Relaxed structures: Pa-3 PdAs2(110) on Pnma TiSi(110)

3 cells of PdAs2(110) on 4 of TiSi(110), with [1-11] along [001]; the film is strained by +1.1% and −4.2% in the plane and +1.6% along its normal. The learned potential PET-MAD placed the film on the substrate, for up to three pairs of terminations. DFT then relaxed up to 6 Å on each side of the interface, with the rest of the substrate held and the rest of the film rigid, and the same atoms of each slab alone.

The interface (72 As, 36 Pd, 64 Si and 64 Ti atoms), relaxed in r2SCAN+rVV10:
236
Lattice="9.9762 0 0 0 14.8865 0 0 0 38.4" pbc="T T F"
Si 4.44 4.837 6.625
Si 9.428 4.837 6.625
Ti 1.946 5.649 6.553
Ti 6.934 5.649 6.553
Si 4.44 12.28 6.625
Si 9.428 12.28 6.625
Ti 1.946 13.092 6.553
Ti 6.934 13.092 6.553
Si 1.782 0.674 6.849
Si 6.77 0.674 6.849
Si 1.782 8.117 6.849
Si 6.77 8.117 6.849
Ti 4.365 7.326 7.503
Ti 9.354 7.326 7.503
Ti 4.365 14.769 7.503
Ti 9.354 14.769 7.503
Ti 0.637 2.788 7.93
Ti 5.625 2.788 7.93
Ti 0.637 10.232 7.93
Ti 5.625 10.232 7.93
Si 3.182 2.089 8.1
Si 8.17 2.089 8.1
Si 3.182 9.532 8.1
Si 8.17 9.532 8.1
Si 0.682 5.229 8.613
Si 5.67 5.229 8.613
Si 0.682 12.672 8.613
Si 5.67 12.672 8.613
Ti 3.116 4.489 8.987
Ti 8.104 4.489 8.987
Ti 3.116 11.932 8.987
Ti 8.104 11.932 8.987
Ti 1.85 7.371 9.431
Ti 6.838 7.371 9.431
Ti 1.85 14.814 9.431
Ti 6.838 14.814 9.431
Si 4.242 6.614 9.894
Si 9.23 6.614 9.894
Si 4.242 14.057 9.894
Si 9.23 14.057 9.894
Si 1.804 2.362 10.128
Si 6.792 2.362 10.128
Si 1.804 9.805 10.128
Si 6.792 9.805 10.128
Ti 4.354 1.622 10.533
Ti 9.342 1.622 10.533
Ti 4.354 9.065 10.533
Ti 9.342 9.065 10.533
Ti 0.635 4.475 11.039
Ti 5.624 4.475 11.039
Ti 0.635 11.918 11.039
Ti 5.624 11.918 11.039
Si 3.214 3.738 11.435
Si 8.202 3.738 11.435
Si 3.214 11.181 11.435
Si 8.202 11.181 11.435
Si 0.722 6.939 11.706
Si 5.71 6.939 11.706
Si 0.722 14.382 11.706
Si 5.71 14.382 11.706
Ti 3.133 6.191 12.123
Ti 8.121 6.191 12.123
Ti 3.133 13.634 12.123
Ti 8.121 13.634 12.123
Ti 1.855 1.627 12.593
Ti 6.843 1.627 12.593
Ti 1.855 9.07 12.593
Ti 6.843 9.07 12.593
Si 4.26 0.875 13.007
Si 9.257 0.876 13.005
Si 4.266 8.32 12.994
Si 9.261 8.324 13
Si 1.777 4.093 13.314
Si 6.764 4.089 13.3
Si 1.77 11.54 13.288
Si 6.761 11.537 13.289
Ti 4.353 3.346 13.713
Ti 9.328 3.339 13.716
Ti 4.346 10.788 13.709
Ti 9.339 10.792 13.708
Ti 0.628 6.215 14.191
Ti 5.624 6.212 14.187
Ti 0.631 13.666 14.186
Ti 5.613 13.651 14.154
Si 3.216 5.471 14.619
Si 8.188 5.459 14.61
Si 3.18 12.915 14.597
Si 8.185 12.914 14.586
Si 5.704 1.23 14.844
Si 5.714 8.68 14.828
Si 0.727 1.269 14.854
Si 0.718 8.682 14.875
Ti 3.122 0.491 15.32
Ti 8.103 0.479 15.286
Ti 3.142 7.947 15.279
Ti 8.103 7.945 15.262
Ti 1.885 10.785 15.723
Ti 6.868 3.332 15.762
Ti 1.863 3.412 15.793
Ti 6.879 10.798 15.752
Si 4.305 2.618 16.167
Si 9.317 2.598 16.22
Si 4.311 10.038 16.159
Si 9.268 10.06 16.175
Si 6.793 5.754 16.537
Si 1.78 5.926 16.48
Si 1.759 13.189 16.538
Si 6.764 13.255 16.489
Ti 9.402 5.028 16.848
Ti 4.372 12.465 16.8
Ti 9.286 12.526 16.855
Ti 4.305 5.056 16.961
Ti 0.665 0.474 17.227
Ti 5.654 7.973 17.244
Ti 5.623 0.531 17.267
Ti 0.68 8.069 17.385
Si 8.346 7.112 17.697
Si 8.246 14.638 17.804
Si 3.261 7.292 17.863
Si 3.203 14.528 17.867
Si 5.755 10.554 18.02
Si 0.697 10.688 17.996
Si 5.646 3.114 18.067
Ti 3.028 2.116 18.262
Ti 8.05 2.152 18.369
Si 1.571 4.382 18.363
Ti 8.203 9.561 18.419
Ti 3.17 9.772 18.372
As 0.553 2.184 19.143
As 3.522 12.269 19.153
As 6.717 7.253 19.381
As 7.411 12.906 19.382
Pd 9.341 4.205 19.919
As 4.522 5.3 19.913
Pd 2.283 6.434 19.926
Pd 9.447 11.66 19.906
Pd 5.652 1.7 20.012
As 0.298 8.048 20.023
Pd 5.758 9.336 20.077
As 7.744 0.415 20.206
Pd 2.399 14.163 20.204
As 1.441 10.137 20.261
As 3.68 3.114 20.392
As 7.925 5.972 21.014
As 7.992 9.848 21.127
As 4.552 11.166 21.079
As 1.219 1.152 21.201
As 4.569 14.747 21.282
As 1.22 4.826 21.454
As 6.256 2.978 22.198
As 8.657 2.987 22.2
Pd 5.798 5.454 22.227
As 2.913 7.89 22.186
As 5.311 7.957 22.224
As 9.556 12.883 22.173
Pd 9.087 0.477 22.314
Pd 9.116 7.9 22.268
As 1.972 12.893 22.333
Pd 5.805 12.879 22.339
Pd 2.532 10.43 22.378
Pd 2.466 2.956 22.456
As 7.093 10.95 23.194
As 3.755 1.012 23.285
As 0.378 6.031 23.346
As 3.762 4.806 23.482
As 0.412 9.727 23.468
As 7.024 14.691 23.48
As 0.391 0.556 24.445
Pd 5.817 1.721 24.431
Pd 9.109 4.197 24.448
As 7.033 5.539 24.409
Pd 2.488 6.682 24.444
As 7.872 7.793 24.439
Pd 5.829 9.156 24.427
Pd 9.13 11.626 24.419
As 1.17 2.822 24.524
As 3.771 10.5 24.479
As 4.556 12.763 24.492
Pd 2.491 14.124 24.467
As 4.575 3.627 25.43
As 1.249 8.589 25.43
As 7.9 13.551 25.43
As 7.899 2.393 25.613
As 4.574 7.356 25.613
As 1.248 12.318 25.613
As 5.31 0.448 26.581
Pd 9.174 0.485 26.618
Pd 2.47 2.948 26.596
As 1.984 5.41 26.581
Pd 5.849 5.447 26.618
Pd 9.12 7.91 26.596
Pd 2.524 10.41 26.618
As 8.635 10.372 26.581
Pd 5.795 12.872 26.596
As 2.923 0.45 26.655
As 9.574 5.412 26.655
As 6.248 10.374 26.655
As 7.126 3.542 27.605
As 3.801 8.504 27.605
As 0.476 13.466 27.605
As 0.457 2.265 27.925
As 7.107 7.227 27.925
As 3.782 12.19 27.925
As 7.86 0.394 28.738
Pd 5.824 1.712 28.655
As 3.793 3.068 28.658
As 4.535 5.356 28.738
Pd 2.498 6.674 28.655
As 0.467 8.031 28.658
As 1.21 10.318 28.738
Pd 9.149 11.636 28.655
As 7.118 12.993 28.658
Pd 9.145 4.192 28.9
Pd 5.82 9.154 28.9
Pd 2.494 14.117 28.9
As 1.319 1.185 29.973
As 7.969 6.147 29.973
As 4.644 11.109 29.973
As 1.318 4.89 30.081
As 7.968 9.853 30.081
As 4.643 14.815 30.081
Pd 9.069 0.488 30.8
Pd 2.759 3.018 30.828
As 6.215 3.005 30.809
Pd 5.743 5.45 30.8
As 2.889 7.967 30.809
Pd 9.41 7.98 30.828
Pd 2.418 10.412 30.8
Pd 6.084 12.942 30.828
As 9.54 12.929 30.809
As 8.651 2.859 31.053
As 5.326 7.821 31.053
As 2.001 12.784 31.053
As 4.486 1.595 31.895
As 1.161 6.558 31.895
As 7.812 11.52 31.895

The strained slab of Pa-3 PdAs2(110) alone (72 As and 36 Pd atoms), relaxed in r2SCAN+rVV10:
108
Lattice="9.9762 0 0 0 14.8865 0 0 0 25.92" pbc="T T F"
As 9.726 1.723 6.596
As 6.401 6.685 6.596
As 3.076 11.647 6.596
As 3.801 3.026 7.427
As 0.475 7.988 7.427
As 7.126 12.95 7.427
As 7.879 0.422 7.685
Pd 5.793 1.721 7.747
Pd 9.001 3.902 7.698
As 4.553 5.384 7.685
Pd 2.468 6.683 7.747
Pd 5.676 8.864 7.698
As 1.228 10.346 7.685
Pd 9.118 11.645 7.747
Pd 2.35 13.826 7.698
As 1.188 1.033 8.45
As 7.838 5.995 8.45
As 4.513 10.957 8.45
As 1.174 4.742 8.536
As 7.825 9.704 8.536
As 4.499 14.666 8.536
Pd 2.489 2.912 9.613
Pd 9.14 7.875 9.613
Pd 5.815 12.837 9.613
As 6.235 2.971 9.739
As 2.91 7.933 9.739
As 9.561 12.895 9.739
Pd 9.113 0.439 9.823
As 8.618 2.877 9.837
Pd 5.788 5.401 9.823
As 5.293 7.839 9.837
Pd 2.462 10.363 9.823
As 1.967 12.801 9.837
As 3.745 0.953 10.586
As 0.42 5.916 10.586
As 7.071 10.878 10.586
As 3.685 4.699 10.894
As 0.36 9.662 10.894
As 7.011 14.624 10.894
As 1.241 2.823 11.847
As 7.892 7.785 11.847
As 4.567 12.748 11.847
As 0.421 0.57 11.913
Pd 5.776 1.65 11.865
Pd 9.133 4.177 11.897
As 7.072 5.532 11.913
Pd 2.451 6.612 11.865
Pd 5.808 9.139 11.897
As 3.747 10.494 11.913
Pd 9.102 11.574 11.865
Pd 2.482 14.101 11.897
As 4.551 3.584 12.86
As 1.226 8.546 12.86
As 7.877 13.508 12.86
As 7.876 2.351 13.043
As 4.55 7.313 13.043
As 1.225 12.275 13.043
As 5.286 0.405 14.012
Pd 9.151 0.442 14.049
Pd 2.446 2.905 14.026
As 1.961 5.367 14.012
Pd 5.825 5.404 14.049
Pd 9.097 7.867 14.026
As 8.611 10.329 14.012
Pd 2.5 10.367 14.049
Pd 5.771 12.829 14.026
As 2.899 0.407 14.085
As 9.55 5.369 14.085
As 6.225 10.331 14.085
As 7.103 3.499 15.036
As 3.777 8.461 15.036
As 0.452 13.423 15.036
As 0.433 2.222 15.355
As 7.084 7.184 15.355
As 3.758 12.147 15.355
Pd 5.8 1.669 16.086
As 3.769 3.026 16.088
Pd 2.475 6.631 16.086
As 0.444 7.988 16.088
Pd 9.126 11.593 16.086
As 7.095 12.95 16.088
As 7.837 0.351 16.169
As 4.511 5.313 16.169
As 1.186 10.275 16.169
Pd 9.122 4.149 16.331
Pd 5.796 9.112 16.331
Pd 2.471 14.074 16.331
As 1.295 1.142 17.404
As 7.946 6.104 17.404
As 4.62 11.066 17.404
As 1.294 4.848 17.511
As 7.945 9.81 17.511
As 4.62 14.772 17.511
Pd 9.045 0.445 18.231
As 6.191 2.962 18.239
Pd 5.72 5.407 18.231
As 2.866 7.924 18.239
Pd 2.394 10.37 18.231
As 9.517 12.886 18.239
Pd 2.735 2.975 18.259
Pd 9.386 7.937 18.259
Pd 6.061 12.899 18.259
As 8.628 2.816 18.483
As 5.302 7.779 18.483
As 1.977 12.741 18.483
As 4.463 1.553 19.325
As 1.137 6.515 19.325
As 7.788 11.477 19.325

The interface (72 As, 36 Pd, 64 Si and 64 Ti atoms), relaxed in r2SCAN+rVV10:
236
Lattice="9.9762 0 0 0 14.8865 0 0 0 40.32" pbc="T T F"
Si 1.836 0.611 7.316
Si 6.824 0.611 7.316
Si 1.836 8.054 7.316
Si 6.824 8.054 7.316
Ti 4.349 0.014 7.934
Ti 9.337 0.014 7.934
Ti 4.349 7.457 7.934
Ti 9.337 7.457 7.934
Ti 0.602 2.746 8.434
Ti 5.59 2.746 8.434
Ti 0.602 10.189 8.434
Ti 5.59 10.189 8.434
Si 3.133 2.145 8.517
Si 8.121 2.145 8.517
Si 3.133 9.588 8.517
Si 8.121 9.588 8.517
Si 0.633 5.261 8.787
Si 5.621 5.261 8.787
Si 0.633 12.705 8.787
Si 5.621 12.705 8.787
Ti 3.092 4.509 9.446
Ti 8.08 4.509 9.446
Ti 3.092 11.953 9.446
Ti 8.08 11.953 9.446
Ti 1.853 7.362 9.845
Ti 6.841 7.362 9.845
Ti 1.853 14.805 9.845
Ti 6.841 14.805 9.845
Si 4.268 6.593 10.264
Si 9.257 6.593 10.264
Si 4.268 14.037 10.264
Si 9.257 14.037 10.264
Si 1.816 2.371 10.568
Si 6.804 2.371 10.568
Si 1.816 9.814 10.568
Si 6.804 9.814 10.568
Ti 4.36 1.622 10.942
Ti 9.348 1.622 10.942
Ti 4.36 9.065 10.942
Ti 9.348 9.065 10.942
Ti 0.645 4.509 11.383
Ti 5.634 4.509 11.383
Ti 0.645 11.952 11.383
Ti 5.634 11.952 11.383
Si 3.232 3.751 11.85
Si 8.22 3.751 11.85
Si 3.232 11.195 11.85
Si 8.22 11.195 11.85
Si 0.725 6.955 12.116
Si 5.713 6.955 12.116
Si 0.725 14.399 12.116
Si 5.713 14.399 12.116
Ti 3.129 6.202 12.537
Ti 8.117 6.202 12.537
Ti 3.129 13.646 12.537
Ti 8.117 13.646 12.537
Ti 1.855 1.627 12.988
Ti 6.843 1.627 12.988
Ti 1.855 9.07 12.988
Ti 6.843 9.07 12.988
Si 4.266 0.879 13.406
Si 9.254 0.879 13.406
Si 4.266 8.322 13.406
Si 9.254 8.322 13.406
Si 1.772 4.101 13.684
Si 6.76 4.101 13.684
Si 1.772 11.544 13.684
Si 6.76 11.544 13.684
Ti 4.349 3.353 14.102
Ti 9.337 3.353 14.102
Ti 4.349 10.796 14.102
Ti 9.337 10.796 14.102
Ti 0.633 6.23 14.538
Ti 5.637 6.244 14.57
Ti 0.619 13.669 14.567
Ti 5.632 13.681 14.586
Si 3.237 5.481 14.97
Si 8.193 5.485 14.979
Si 3.22 12.927 14.972
Si 8.192 12.91 15.005
Si 0.722 1.257 15.273
Si 5.709 1.267 15.278
Si 0.733 8.711 15.252
Si 5.714 8.709 15.278
Ti 3.147 0.511 15.717
Ti 8.113 0.48 15.655
Ti 3.15 7.97 15.69
Ti 8.128 7.952 15.71
Ti 1.86 3.405 16.199
Ti 6.844 3.405 16.203
Ti 1.874 10.847 16.156
Ti 6.855 10.832 16.188
Si 9.277 10.091 16.548
Si 4.292 2.646 16.58
Si 9.236 2.601 16.573
Si 4.304 10.091 16.583
Si 1.799 5.921 16.749
Si 6.777 5.89 16.846
Si 1.804 13.338 16.797
Si 6.761 13.303 16.894
Ti 9.375 5.083 17.182
Ti 4.339 12.556 17.241
Ti 4.349 5.111 17.272
Ti 9.338 12.566 17.285
Ti 0.614 0.496 17.729
Ti 5.567 0.529 17.744
Ti 0.688 7.994 17.689
Ti 5.682 8.012 17.777
Si 8.012 14.869 18.147
Si 8.333 7.15 18.22
Si 3.163 7.216 18.216
Si 3.139 14.649 18.317
Si 0.643 2.905 18.487
Si 0.671 10.387 18.457
Si 5.694 10.534 18.546
Si 5.655 2.972 18.556
Ti 8.081 9.629 18.741
Ti 3.123 2.285 18.818
Ti 3.094 9.735 18.776
Ti 8.123 2.395 18.978
Ti 1.869 5.185 19.074
Ti 6.888 5.15 19.25
Ti 1.742 12.577 19.169
Ti 6.894 12.677 19.427
Si 9.458 4.647 19.619
Si 4.294 12.16 19.749
As 9.51 13.923 19.668
Si 4.4 4.736 19.813
Si 9.165 11.505 19.931
As 7.122 7.56 20.24
As 4.679 8.592 20.333
As 1.849 3.351 20.752
Pd 5.875 3.072 21.078
Pd 9.474 8.279 21.071
As 1.71 9.355 21.135
As 5.229 14.208 21.085
As 3.923 1.484 21.173
Pd 5.965 10.561 21.188
Pd 9.477 0.632 21.432
As 8.024 4.309 21.363
Pd 2.811 5.48 21.532
As 0.936 11.621 21.544
Pd 2.983 13.065 21.523
As 7.387 12.41 22.034
As 7.291 1.295 22.278
As 0.579 6.287 22.288
As 4.047 7.368 22.345
As 0.639 2.412 22.544
As 4.092 11.106 22.619
As 5.646 4.299 23.443
As 6.603 9.262 23.404
As 8.99 9.258 23.36
Pd 6.176 14.209 23.419
Pd 2.834 1.766 23.545
Pd 9.379 4.341 23.497
Pd 6.098 6.797 23.512
Pd 2.792 9.215 23.474
Pd 9.431 11.747 23.494
As 9.903 14.223 23.516
As 3.285 4.226 23.623
As 2.326 14.24 23.564
As 8.114 2.35 24.394
As 1.462 7.303 24.37
As 4.925 12.318 24.509
As 4.923 1.125 24.646
As 8.156 6.162 24.649
As 1.542 11.059 24.671
Pd 9.423 0.582 25.636
As 1.523 1.934 25.645
Pd 6.11 3.05 25.629
As 0.68 4.206 25.627
Pd 9.429 8.032 25.616
As 4.053 9.135 25.639
Pd 6.133 10.488 25.638
As 8.187 11.852 25.619
As 7.365 14.115 25.638
Pd 2.749 5.544 25.663
As 4.839 6.868 25.654
Pd 2.799 12.976 25.658
As 4.028 0.01 26.619
As 7.353 4.972 26.619
As 0.703 9.935 26.619
As 4.029 3.739 26.801
As 7.354 8.701 26.801
As 0.704 13.663 26.801
Pd 2.754 1.831 27.807
As 6.618 1.793 27.77
As 9.005 1.795 27.843
Pd 9.458 4.293 27.784
As 2.354 6.757 27.843
Pd 6.079 6.793 27.807
As 9.944 6.756 27.77
Pd 2.808 9.255 27.784
As 3.293 11.718 27.77
As 5.68 11.719 27.843
Pd 9.404 11.755 27.807
Pd 6.133 14.218 27.784
As 4.802 4.887 28.794
As 8.127 9.849 28.794
As 1.476 14.811 28.794
As 1.495 3.611 29.114
As 4.821 8.573 29.114
As 8.146 13.535 29.114
Pd 6.104 3.057 29.844
As 8.135 4.414 29.847
Pd 9.43 8.019 29.844
As 1.485 9.376 29.847
Pd 2.779 12.981 29.844
As 4.81 14.338 29.847
As 4.068 1.739 29.927
As 7.393 6.702 29.927
As 0.742 11.664 29.927
Pd 9.434 0.575 30.089
Pd 2.783 5.538 30.089
Pd 6.108 10.5 30.089
As 0.633 2.53 31.162
As 3.959 7.492 31.162
As 7.284 12.454 31.162
As 7.285 1.274 31.269
As 0.634 6.236 31.269
As 3.959 11.198 31.269
Pd 2.859 1.833 31.989
As 5.713 4.35 31.998
Pd 9.169 4.363 32.017
Pd 6.184 6.796 31.989
Pd 2.518 9.326 32.017
As 9.039 9.312 31.998
Pd 9.51 11.758 31.989
As 2.388 14.274 31.998
Pd 5.844 14.288 32.017
As 3.277 4.205 32.242
As 6.602 9.167 32.242
As 9.927 14.129 32.242
As 7.442 2.941 33.084
As 0.791 7.903 33.084
As 4.116 12.865 33.084
